Relaxed crystal structures

N2TeS2Cl2 (C2/c), relaxed in r2SCAN+D4:
{"group": "C2/c", "cell": {"a": 19.92, "b": 8.936, "c": 7.281, "beta": 96.42}, "sites": [["N", "8f", 0.1519, 0.0011, 0.2185], ["N", "8f", 0.188, 0.265, 0.8403], ["Te", "8f", 0.102, 0.3361, 0.7049], ["S", "8f", 0.0803, 0.0695, 0.6273], ["S", "8f", 0.2073, 0.0968, 0.83], ["Cl", "8f", 0.0378, 0.3065, 0.0041], ["Cl", "8f", 0.1602, 0.3691, 0.4166]]}

N2S3Cl2 (P21), relaxed in r2SCAN+D4:
{"group": "P2_1", "cell": {"a": 8.4, "b": 7.568, "c": 4.906, "beta": 99.01}, "sites": [["S", "2a", 0.2844, 0, 0.072], ["S", "2a", 0.103, 0.0827, 0.3228], ["S", "2a", 0.2291, 0.3588, 0.0545], ["N", "2a", 0.3004, 0.184, -0.0739], ["N", "2a", 0.1248, 0.2879, 0.2678], ["Cl", "2a", 0.4944, 0.989, 0.389], ["Cl", "2a", 0.1361, 0.7092, 0.3362]]}

N2S3Cl2 (P21), relaxed in r2SCAN+rVV10:
{"group": "P2_1", "cell": {"a": 8.387, "b": 7.54, "c": 4.824, "beta": 99.14}, "sites": [["S", "2a", 0.2854, 0, 0.0649], ["S", "2a", 0.1018, 0.0832, 0.3158], ["S", "2a", 0.2311, 0.3605, 0.0477], ["N", "2a", 0.3019, 0.1847, -0.0834], ["N", "2a", 0.1244, 0.2892, 0.2612], ["Cl", "2a", 0.4946, 0.9915, 0.3919], ["Cl", "2a", 0.1399, 0.7089, 0.344]]}

CN2S2Cl2 (P21/m), relaxed in r2SCAN+D4:
{"group": "P2_1/m", "cell": {"a": 5.8, "b": 8.267, "c": 6.171, "beta": 112.02}, "sites": [["C", "2e", 0.1881, 0.25, 0.4198], ["N", "4f", 0.2511, 0.1097, 0.3517], ["S", "4f", 0.4066, 0.1267, 0.1884], ["Cl", "2e", 0.0215, 0.25, 0.5948], ["Cl", "2e", 0.6903, 0.25, 0.9219]]}

C2NS2Cl3 (P21), relaxed in r2SCAN+D4:
{"group": "P2_1", "cell": {"a": 5.395, "b": 7.911, "c": 9.576, "beta": 122.83}, "sites": [["S", "2a", 0.1671, 0.371, -0.1107], ["S", "2a", 0.0892, 0.1136, -0.1382], ["N", "2a", 0.169, 0.0818, -0.2756], ["C", "2a", 0.2544, 0.2138, -0.3212], ["C", "2a", 0.2733, 0.3723, -0.2472], ["Cl", "2a", 0.3363, 0.194, -0.4696], ["Cl", "2a", 0.4091, 0.5467, -0.2819], ["Cl", "2a", -0.0635, 0.2557, 0.0943]]}

CN2S2Br2 (P21/m), relaxed in r2SCAN+D4:
{"group": "P2_1/m", "cell": {"a": 5.996, "b": 8.264, "c": 6.516, "beta": 110.73}, "sites": [["C", "2e", 0.2179, 0.25, 0.432], ["N", "4f", 0.2773, 0.1098, 0.3654], ["S", "4f", 0.4275, 0.1263, 0.2078], ["Br", "2e", 0.0427, 0.25, 0.6197], ["Br", "2e", 0.7268, 0.25, 0.9413]]}

CNSCl (P21), relaxed in r2SCAN+D4:
{"group": "P2_1", "cell": {"a": 3.884, "b": 7.29, "c": 7.199, "beta": 124.23}, "sites": [["S", "2a", 0.0452, 0.5, 0.2837], ["Cl", "2a", 0.163, 0.3814, 0.5723], ["C", "2a", 0.0562, 0.3101, 0.1561], ["N", "2a", 0.0646, 0.1795, 0.0665]]}

N2S3Cl2 (P21), relaxed in PBE+D3:
{"group": "P2_1", "cell": {"a": 8.457, "b": 7.537, "c": 4.91, "beta": 99.03}, "sites": [["S", "2a", 0.2848, 0, 0.0775], ["S", "2a", 0.1017, 0.0842, 0.3277], ["S", "2a", 0.2279, 0.3627, 0.0553], ["N", "2a", 0.3006, 0.1855, -0.0717], ["N", "2a", 0.1229, 0.2914, 0.2696], ["Cl", "2a", 0.495, 0.9882, 0.3954], ["Cl", "2a", 0.1358, 0.7121, 0.3403]]}
